Relaxed structures from a DFT study of Bi on Si's site at the antiphase boundary on (110) in SiC (F-43m)

They can include metastable forms and reference structures, such as a clean host or a free molecule. Learned potentials proposed many of the starting structures, and made any amorphous part.

A guest at one site (BiC176Si175, charge +1), relaxed in r2SCAN:
352
Lattice="6.1609 -8.7129 0 6.1609 8.7129 0 0 0 34.0665" pbc="T T T"
Si 7.701 -6.331 0.631
Si 4.621 -6.33 0.655
C 6.162 -5.242 0.666
Si 1.54 -1.976 0.651
Si 4.622 -1.976 0.651
Si 7.701 -1.973 0.658
Si 10.779 -1.976 0.651
C 3.081 -0.888 0.66
C 6.16 -0.884 0.671
C 9.241 -0.884 0.671
Si 4.62 2.383 0.655
Si 7.701 2.382 0.656
C 3.078 3.471 0.666
C 6.16 3.47 0.668
C 9.242 3.47 0.668
C 6.159 7.825 0.66
Si 6.159 -8.506 2.189
Si 3.082 -4.153 2.204
Si 6.164 -4.151 2.203
Si 9.238 -4.152 2.203
C 4.626 -3.07 2.188
C 7.701 -3.061 2.2
Si 3.082 0.207 2.189
Si 6.162 0.21 2.207
Si 9.24 0.21 2.208
C 1.54 1.294 2.155
C 4.62 1.297 2.198
C 7.701 1.297 2.199
C 10.782 1.297 2.198
Si 6.159 4.56 2.204
C 4.615 5.642 2.188
C 7.701 5.645 2.19
Si 4.619 -6.327 3.727
Si 7.701 -6.333 3.668
Si 1.54 -1.98 3.711
Si 4.624 -1.976 3.704
Si 7.701 -1.968 3.726
Si 10.778 -1.976 3.704
C 3.093 -0.907 3.732
Si 4.622 2.386 3.727
Si 7.701 2.385 3.728
C 6.148 7.806 3.732
C 6.163 -5.241 3.778
C 6.16 -0.883 3.768
C 9.242 -0.883 3.768
C 3.078 3.471 3.779
C 6.161 3.473 3.769
C 9.241 3.473 3.769
C 1.54 1.143 5.047
C 4.603 -3.038 5.234
C 4.638 5.675 5.234
C 7.701 5.659 5.242
Si 6.131 -8.552 5.273
Si 3.073 -4.139 5.313
Si 6.134 -4.1 5.301
Si 9.267 -4.099 5.301
C 7.701 -3.058 5.254
Si 3.11 0.161 5.273
Si 6.163 0.211 5.319
Si 9.239 0.211 5.319
C 4.615 1.299 5.254
C 7.701 1.296 5.25
C 10.787 1.299 5.254
Si 6.167 4.574 5.313
Bi 7.701 -6.409 6.836
Si 4.561 -6.328 6.78
Si 1.54 -1.989 6.773
Si 4.619 -1.979 6.773
Si 7.701 -1.972 6.777
Si 10.783 -1.979 6.773
Si 4.679 2.384 6.78
Si 7.701 2.375 6.776
C 5.984 -5.098 6.931
C 3.075 -0.888 6.908
C 6.158 -0.885 6.908
C 9.244 -0.884 6.908
C 6.188 3.48 6.906
C 9.213 3.48 6.906
C 3.257 3.615 6.93
C 6.166 7.824 6.908
C 6.14 -4.513 8.424
C 3.099 -0.228 8.412
C 6.16 -0.2 8.398
C 9.242 -0.201 8.398
C 3.102 4.2 8.424
C 6.164 4.159 8.399
C 9.238 4.159 8.399
C 6.142 8.485 8.412
Si 4.6 -3.437 8.546
Si 7.701 -3.43 8.541
Si 4.627 0.897 8.537
Si 7.701 0.896 8.529
Si 10.775 0.897 8.537
Si 4.642 5.276 8.546
Si 7.701 5.252 8.532
Si 1.54 0.729 8.733
Si 6.145 -5.648 9.999
Si 3.092 -1.321 10.016
Si 6.161 -1.292 9.992
Si 9.241 -1.292 9.992
Si 3.097 3.065 9.998
Si 6.165 3.059 9.986
Si 9.237 3.059 9.986
Si 6.149 7.392 10.016
C 4.623 -2.38 10.074
C 7.701 -2.372 10.066
C 1.54 1.976 10.086
C 4.623 1.974 10.058
C 7.701 1.974 10.054
C 10.779 1.974 10.058
C 4.618 6.333 10.074
C 7.701 6.328 10.062
C 6.163 -4.56 11.541
C 3.079 -0.2 11.543
C 6.161 -0.2 11.537
C 9.242 -0.2 11.537
C 3.078 4.153 11.541
C 6.16 4.151 11.536
C 9.242 4.151 11.536
C 6.162 8.513 11.543
Si 4.621 -3.476 11.586
Si 7.701 -3.469 11.581
Si 1.54 0.885 11.617
Si 4.623 0.886 11.581
Si 7.701 0.887 11.577
Si 10.779 0.886 11.581
Si 4.62 5.237 11.586
Si 7.701 5.235 11.582
Si 6.16 -5.651 13.103
C 4.621 -2.384 13.108
C 7.701 -2.383 13.106
Si 3.081 -1.299 13.102
Si 6.161 -1.295 13.096
Si 9.241 -1.295 13.096
C 1.54 1.977 13.123
C 4.62 1.973 13.107
C 7.701 1.973 13.105
C 10.782 1.973 13.107
Si 3.082 3.062 13.103
Si 6.161 3.059 13.096
Si 9.241 3.059 13.096
C 4.62 6.329 13.108
C 7.701 6.327 13.106
Si 6.161 7.414 13.102
C 6.161 -4.56 14.635
Si 4.62 -3.472 14.648
Si 7.701 -3.471 14.647
C 3.08 -0.205 14.635
C 6.161 -0.205 14.632
C 9.242 -0.205 14.632
Si 4.621 0.884 14.646
Si 7.701 0.884 14.644
Si 10.781 0.884 14.646
C 3.081 4.153 14.635
C 6.161 4.151 14.632
C 9.242 4.151 14.632
Si 4.621 5.241 14.648
Si 7.701 5.239 14.647
C 6.161 8.508 14.635
Si 1.54 0.883 14.656
Si 6.161 -5.652 16.183
C 4.621 -2.384 16.177
C 7.701 -2.383 16.176
Si 3.081 -1.297 16.183
Si 6.161 -1.296 16.181
Si 9.242 -1.296 16.181
C 1.54 1.973 16.181
C 4.621 1.972 16.176
C 7.701 1.972 16.175
C 10.782 1.972 16.176
Si 3.081 3.061 16.183
Si 6.161 3.06 16.181
Si 9.241 3.06 16.181
C 4.621 6.329 16.177
C 7.701 6.328 16.176
Si 6.161 7.416 16.184
C 6.161 -4.561 17.719
Si 4.621 -3.473 17.717
Si 7.701 -3.473 17.716
C 3.081 -0.206 17.719
C 6.161 -0.205 17.718
C 9.242 -0.205 17.718
Si 1.54 0.883 17.719
Si 4.621 0.883 17.716
Si 7.701 0.883 17.715
Si 10.782 0.883 17.716
C 3.081 4.151 17.719
C 6.161 4.151 17.718
C 9.242 4.151 17.718
Si 4.621 5.24 17.717
Si 7.701 5.239 17.716
C 6.161 8.507 17.719
C 4.621 -2.385 19.245
C 7.701 -2.384 19.244
C 1.54 1.972 19.246
C 4.621 1.972 19.244
C 7.701 1.972 19.244
C 10.782 1.972 19.244
C 4.621 6.328 19.245
C 7.701 6.328 19.244
Si 6.161 -5.654 19.265
Si 3.081 -1.298 19.265
Si 6.161 -1.298 19.264
Si 9.242 -1.298 19.265
Si 3.081 3.059 19.265
Si 6.161 3.059 19.264
Si 9.242 3.059 19.264
Si 6.161 7.415 19.265
C 6.161 -4.561 20.812
Si 4.621 -3.475 20.779
Si 7.701 -3.474 20.779
C 3.081 -0.204 20.812
C 6.161 -0.204 20.812
C 9.242 -0.204 20.812
Si 1.54 0.882 20.779
Si 4.621 0.882 20.778
Si 7.701 0.882 20.778
Si 10.782 0.882 20.778
C 3.081 4.152 20.812
C 6.161 4.152 20.812
C 9.242 4.152 20.812
Si 4.621 5.238 20.779
Si 7.701 5.238 20.778
C 6.161 8.508 20.812
C 4.621 -2.382 22.288
C 7.701 -2.382 22.288
C 1.54 1.974 22.288
C 4.621 1.974 22.288
C 7.701 1.974 22.288
C 10.782 1.974 22.288
C 4.621 6.331 22.288
C 7.701 6.33 22.288
Si 6.161 -5.658 22.364
Si 3.081 -1.302 22.364
Si 6.161 -1.302 22.364
Si 9.242 -1.302 22.364
Si 3.081 3.055 22.364
Si 6.161 3.055 22.364
Si 9.242 3.055 22.364
Si 6.161 7.411 22.364
Si 4.621 -3.465 23.811
Si 7.701 -3.465 23.811
Si 1.54 0.891 23.811
Si 4.621 0.891 23.811
Si 7.701 0.891 23.811
Si 10.782 0.891 23.811
Si 4.621 5.248 23.811
Si 7.701 5.248 23.811
C 6.161 -4.558 23.941
C 3.081 -0.202 23.94
C 6.161 -0.201 23.941
C 9.242 -0.201 23.941
C 3.081 4.155 23.941
C 6.161 4.155 23.941
C 9.242 4.155 23.941
C 6.161 8.511 23.94
C 6.161 -5.246 25.425
C 3.081 -0.889 25.425
C 6.161 -0.889 25.425
C 9.241 -0.889 25.425
C 3.08 3.467 25.425
C 6.161 3.467 25.425
C 9.241 3.467 25.425
C 6.161 7.823 25.425
Si 4.621 -6.339 25.555
Si 7.701 -6.338 25.554
Si 1.54 -1.982 25.555
Si 4.621 -1.982 25.555
Si 7.701 -1.982 25.555
Si 10.782 -1.982 25.555
Si 4.621 2.374 25.555
Si 7.701 2.374 25.555
Si 6.161 -8.502 27.001
Si 3.08 -4.146 27.002
Si 6.161 -4.145 27.002
Si 9.241 -4.145 27.002
Si 3.08 0.211 27.001
Si 6.161 0.211 27.003
Si 9.241 0.211 27.003
Si 6.161 4.567 27.002
C 4.621 -3.065 27.078
C 7.701 -3.065 27.079
C 1.54 1.292 27.076
C 4.621 1.292 27.078
C 7.701 1.292 27.079
C 10.782 1.292 27.078
C 4.621 5.648 27.078
C 7.701 5.648 27.078
Si 4.621 -6.329 28.588
Si 7.701 -6.329 28.585
C 6.161 -5.243 28.554
Si 1.54 -1.973 28.587
Si 4.621 -1.973 28.587
Si 7.701 -1.972 28.588
Si 10.781 -1.973 28.587
C 3.08 -0.887 28.553
C 6.161 -0.886 28.555
C 9.241 -0.886 28.555
Si 4.62 2.384 28.588
Si 7.701 2.384 28.588
C 3.08 3.47 28.554
C 6.161 3.47 28.554
C 9.241 3.47 28.554
C 6.161 7.826 28.553
Si 6.161 -8.506 30.099
Si 3.08 -4.15 30.102
Si 6.161 -4.149 30.101
Si 9.241 -4.149 30.101
C 4.621 -3.063 30.121
C 7.701 -3.062 30.123
Si 3.08 0.207 30.099
Si 6.161 0.207 30.102
Si 9.241 0.207 30.102
C 1.54 1.294 30.117
C 4.62 1.294 30.122
C 7.701 1.294 30.123
C 10.782 1.294 30.122
Si 6.161 4.563 30.102
C 7.701 5.65 30.121
C 4.62 5.65 30.121
Si 7.701 -6.33 31.643
C 6.161 -5.241 31.647
Si 1.54 -1.975 31.648
Si 4.621 -1.974 31.649
Si 10.781 -1.974 31.649
C 3.08 -0.886 31.644
C 6.161 -0.885 31.649
C 9.241 -0.885 31.649
C 3.08 3.472 31.647
C 6.161 3.471 31.648
C 9.241 3.471 31.648
C 6.16 7.827 31.644
Si 4.621 -6.33 31.651
Si 7.701 -1.973 31.652
Si 4.62 2.383 31.651
Si 7.701 2.382 31.652
Si 6.16 -8.509 33.179
Si 3.081 -4.151 33.185
Si 6.161 -4.15 33.184
Si 9.241 -4.15 33.184
C 4.621 -3.063 33.189
C 7.701 -3.061 33.193
Si 3.08 0.204 33.179
Si 6.161 0.206 33.187
Si 9.241 0.206 33.187
C 1.54 1.291 33.176
C 4.62 1.293 33.192
C 7.701 1.294 33.193
C 10.782 1.293 33.192
Si 6.16 4.561 33.185
C 4.62 5.65 33.189
C 7.701 5.649 33.189

A guest at one site (BiC176Si175, charge +1), relaxed in r2SCAN:
352
Lattice="6.1609 -8.7129 0 6.1609 8.7129 0 0 0 34.0665" pbc="T T T"
Si 4.621 -6.324 0.642
Si 7.7 -6.324 0.642
Si 1.542 -1.968 0.636
Si 10.779 -1.968 0.636
C 6.16 7.833 0.62
C 6.16 -5.235 0.664
Si 4.621 -1.967 0.653
Si 7.699 -1.967 0.653
C 3.08 -0.877 0.666
C 6.16 -0.877 0.669
C 9.241 -0.877 0.666
Si 4.62 2.385 0.652
Si 7.701 2.385 0.652
C 3.077 3.471 0.658
C 6.16 3.473 0.662
C 9.244 3.471 0.658
Si 6.16 -8.494 2.129
Si 3.08 -4.143 2.185
Si 6.16 -4.139 2.199
Si 9.241 -4.143 2.185
C 4.62 -3.055 2.194
C 7.701 -3.055 2.194
Si 3.084 0.214 2.204
Si 6.16 0.212 2.21
Si 9.237 0.214 2.204
C 1.54 1.303 2.193
C 4.621 1.303 2.199
C 7.7 1.303 2.199
C 10.781 1.304 2.193
Si 6.16 4.562 2.195
C 4.612 5.641 2.165
C 7.709 5.641 2.165
C 6.16 7.71 3.555
Si 4.589 -6.274 3.69
Si 7.732 -6.274 3.69
Si 1.571 -2.01 3.689
Si 4.624 -1.972 3.728
Si 7.696 -1.972 3.729
Si 10.75 -2.01 3.689
Si 4.629 2.396 3.726
Si 7.692 2.396 3.726
C 6.16 -5.235 3.765
C 3.079 -0.879 3.768
C 6.16 -0.881 3.771
C 9.241 -0.879 3.768
C 3.103 3.507 3.753
C 6.16 3.488 3.766
C 9.218 3.507 3.753
C 1.735 1.441 5.241
C 10.585 1.441 5.241
Si 3.076 -4.134 5.327
Si 6.16 -4.14 5.322
Si 9.245 -4.134 5.327
C 4.619 -3.058 5.251
C 7.702 -3.058 5.251
Si 3.146 0.219 5.32
Si 6.16 0.214 5.325
Si 9.174 0.219 5.32
C 4.649 1.31 5.251
C 7.672 1.31 5.251
Si 6.16 4.571 5.327
C 4.629 5.67 5.253
C 7.692 5.67 5.253
Bi 6.16 -8.54 5.368
Si 4.586 -6.295 6.816
Si 7.734 -6.295 6.816
Si 1.602 -2.048 6.833
Si 4.625 -1.985 6.785
Si 7.696 -1.985 6.785
Si 10.719 -2.048 6.833
Si 4.629 2.379 6.79
Si 7.692 2.379 6.79
C 6.16 -5.243 6.905
C 3.079 -0.877 6.909
C 6.161 -0.887 6.912
C 9.242 -0.877 6.909
C 3.097 3.492 6.936
C 6.16 3.478 6.916
C 9.224 3.493 6.936
C 6.16 7.613 7.189
C 6.161 -4.557 8.402
C 3.083 -0.203 8.402
C 6.161 -0.202 8.402
C 9.238 -0.203 8.402
C 3.073 4.145 8.433
C 9.248 4.145 8.433
C 6.161 4.159 8.406
Si 4.619 -3.463 8.544
Si 7.702 -3.463 8.544
Si 4.623 0.893 8.538
Si 7.698 0.893 8.538
C 6.16 8.487 8.484
Si 1.545 0.883 8.554
Si 10.776 0.883 8.554
Si 4.603 5.221 8.577
Si 7.718 5.221 8.577
Si 6.161 -5.66 9.994
Si 3.083 -1.303 9.996
Si 6.161 -1.3 9.992
Si 9.238 -1.303 9.996
Si 3.076 3.044 10.004
Si 9.245 3.044 10.004
Si 6.161 3.051 9.996
C 4.622 -2.384 10.062
C 7.699 -2.384 10.062
C 1.535 1.965 10.067
C 4.62 1.969 10.061
C 7.701 1.969 10.061
C 10.786 1.965 10.067
C 4.619 6.328 10.075
C 7.702 6.328 10.075
Si 6.161 7.4 10.056
C 6.161 -4.564 11.538
C 3.08 -0.207 11.54
C 6.161 -0.207 11.538
C 9.241 -0.207 11.54
C 3.078 4.147 11.543
C 6.161 4.148 11.541
C 9.243 4.147 11.543
Si 4.621 -3.477 11.581
Si 7.7 -3.477 11.581
Si 1.54 0.877 11.591
Si 4.622 0.879 11.581
Si 7.7 0.879 11.581
Si 10.782 0.877 11.591
Si 4.618 5.232 11.591
Si 7.703 5.232 11.591
C 6.161 8.505 11.572
Si 6.161 -5.657 13.098
C 4.621 -2.388 13.107
C 7.701 -2.388 13.107
Si 3.081 -1.302 13.098
Si 6.161 -1.301 13.096
Si 9.241 -1.302 13.098
C 1.54 1.969 13.111
C 4.62 1.968 13.107
C 7.701 1.968 13.107
C 10.782 1.969 13.111
Si 3.08 3.055 13.101
Si 6.161 3.054 13.099
Si 9.242 3.055 13.101
C 4.62 6.323 13.114
C 7.702 6.323 13.114
Si 6.161 7.409 13.117
C 6.161 -4.565 14.633
Si 4.621 -3.476 14.645
Si 7.701 -3.476 14.646
C 3.08 -0.209 14.634
C 6.161 -0.209 14.633
C 9.242 -0.209 14.634
Si 1.54 0.88 14.649
Si 4.621 0.88 14.645
Si 7.701 0.88 14.645
Si 10.782 0.88 14.649
C 3.08 4.147 14.636
C 6.161 4.147 14.635
C 9.242 4.147 14.636
C 6.161 8.504 14.644
Si 4.62 5.235 14.65
Si 7.702 5.235 14.65
Si 6.161 -5.655 16.181
C 4.621 -2.387 16.176
C 7.701 -2.387 16.176
Si 3.081 -1.299 16.181
Si 6.161 -1.299 16.18
Si 9.242 -1.299 16.181
C 1.54 1.97 16.178
C 4.621 1.969 16.176
C 7.701 1.969 16.176
C 10.782 1.97 16.178
Si 3.08 3.057 16.182
Si 6.161 3.056 16.181
Si 9.242 3.057 16.182
C 4.621 6.325 16.179
C 7.701 6.325 16.179
Si 6.161 7.413 16.187
C 6.161 -4.564 17.718
Si 4.621 -3.476 17.715
Si 7.701 -3.476 17.715
C 3.081 -0.208 17.719
C 6.161 -0.208 17.718
C 9.242 -0.208 17.719
Si 1.54 0.881 17.716
Si 4.621 0.88 17.715
Si 7.701 0.88 17.715
Si 10.782 0.881 17.716
C 3.081 4.148 17.719
C 6.161 4.148 17.719
C 9.242 4.148 17.719
Si 4.621 5.237 17.716
Si 7.702 5.237 17.716
C 6.161 8.505 17.722
C 4.621 -2.386 19.243
C 7.701 -2.386 19.243
C 1.54 1.97 19.244
C 4.621 1.97 19.244
C 7.701 1.97 19.244
C 10.782 1.97 19.244
C 4.621 6.326 19.245
C 7.701 6.326 19.245
Si 6.161 -5.656 19.263
Si 3.081 -1.3 19.263
Si 6.161 -1.3 19.262
Si 9.242 -1.3 19.263
Si 3.081 3.057 19.263
Si 6.161 3.057 19.263
Si 9.242 3.057 19.263
Si 6.161 7.413 19.265
C 6.161 -4.561 20.811
Si 4.621 -3.476 20.776
Si 7.701 -3.476 20.776
C 3.081 -0.205 20.811
C 6.161 -0.205 20.81
C 9.242 -0.205 20.811
Si 1.54 0.881 20.776
Si 4.621 0.881 20.776
Si 7.701 0.881 20.776
Si 10.782 0.881 20.777
C 3.081 4.151 20.811
C 6.161 4.151 20.811
C 9.242 4.151 20.811
Si 4.621 5.237 20.777
Si 7.701 5.237 20.777
C 6.161 8.508 20.812
C 4.621 -2.382 22.286
C 7.701 -2.382 22.286
C 1.54 1.974 22.286
C 4.621 1.974 22.286
C 7.701 1.974 22.286
C 10.782 1.974 22.286
C 4.621 6.33 22.286
C 7.701 6.33 22.286
Si 6.161 -5.658 22.361
Si 3.08 -1.302 22.361
Si 6.161 -1.302 22.361
Si 9.242 -1.302 22.361
Si 3.081 3.055 22.361
Si 6.161 3.054 22.361
Si 9.242 3.055 22.361
Si 6.161 7.411 22.361
Si 4.621 -3.465 23.808
Si 7.701 -3.465 23.808
Si 1.54 0.892 23.808
Si 4.621 0.892 23.808
Si 7.701 0.892 23.808
Si 10.782 0.892 23.808
Si 4.621 5.248 23.808
Si 7.701 5.248 23.808
C 6.161 -4.557 23.938
C 3.08 -0.201 23.939
C 6.161 -0.201 23.939
C 9.242 -0.201 23.939
C 3.081 4.155 23.938
C 6.161 4.155 23.939
C 9.241 4.155 23.938
C 6.161 8.512 23.938
C 6.161 -5.244 25.423
C 3.08 -0.888 25.423
C 6.161 -0.888 25.423
C 9.241 -0.888 25.423
C 3.08 3.468 25.423
C 6.161 3.468 25.423
C 9.241 3.468 25.423
C 6.161 7.825 25.421
Si 4.621 -6.337 25.551
Si 7.701 -6.337 25.55
Si 1.54 -1.981 25.55
Si 4.621 -1.981 25.551
Si 7.701 -1.981 25.551
Si 10.782 -1.981 25.55
Si 4.621 2.375 25.551
Si 7.701 2.375 25.551
Si 6.161 -8.5 26.995
Si 3.08 -4.144 26.997
Si 6.161 -4.143 26.998
Si 9.241 -4.144 26.997
Si 3.08 0.213 26.998
Si 6.161 0.213 26.999
Si 9.241 0.213 26.998
Si 6.161 4.569 26.997
C 4.62 -3.063 27.076
C 7.701 -3.063 27.076
C 1.54 1.294 27.075
C 4.62 1.293 27.076
C 7.701 1.293 27.076
C 10.782 1.294 27.075
C 4.621 5.649 27.074
C 7.701 5.649 27.074
C 6.161 7.829 28.545
Si 4.62 -6.326 28.582
Si 7.701 -6.326 28.582
C 6.161 -5.24 28.551
Si 1.54 -1.97 28.581
Si 4.62 -1.969 28.584
Si 7.701 -1.969 28.584
Si 10.781 -1.97 28.581
C 3.08 -0.884 28.551
C 6.161 -0.884 28.552
C 9.241 -0.884 28.551
Si 4.62 2.386 28.583
Si 7.701 2.386 28.583
C 3.08 3.473 28.55
C 6.161 3.472 28.551
C 9.241 3.473 28.55
Si 6.161 -8.502 30.088
Si 3.08 -4.146 30.095
Si 6.161 -4.145 30.097
Si 9.241 -4.146 30.095
C 4.62 -3.059 30.119
C 7.701 -3.059 30.119
Si 3.08 0.211 30.096
Si 6.161 0.21 30.098
Si 9.241 0.211 30.096
C 1.54 1.298 30.116
C 4.62 1.297 30.119
C 7.701 1.297 30.119
C 10.781 1.298 30.116
Si 6.161 4.566 30.095
C 4.62 5.653 30.115
C 7.701 5.653 30.115
Si 4.62 -6.325 31.642
Si 7.701 -6.325 31.642
C 6.16 -5.236 31.644
Si 1.54 -1.971 31.639
Si 4.62 -1.969 31.647
Si 7.701 -1.969 31.647
Si 10.781 -1.971 31.639
C 3.08 -0.881 31.644
C 6.16 -0.881 31.647
C 9.241 -0.881 31.644
Si 4.62 2.386 31.646
Si 7.701 2.386 31.646
C 3.08 3.475 31.642
C 6.16 3.474 31.644
C 9.241 3.475 31.642
C 6.16 7.83 31.628
Si 6.16 -8.502 33.153
Si 3.081 -4.147 33.177
Si 6.16 -4.144 33.18
Si 9.24 -4.147 33.177
C 4.62 -3.057 33.19
C 7.701 -3.057 33.19
Si 3.08 0.211 33.18
Si 6.16 0.21 33.183
Si 9.241 0.211 33.18
C 1.539 1.298 33.182
C 4.62 1.298 33.189
C 7.701 1.298 33.189
C 10.782 1.298 33.182
Si 6.16 4.565 33.178
C 4.619 5.652 33.18
C 7.701 5.652 33.18
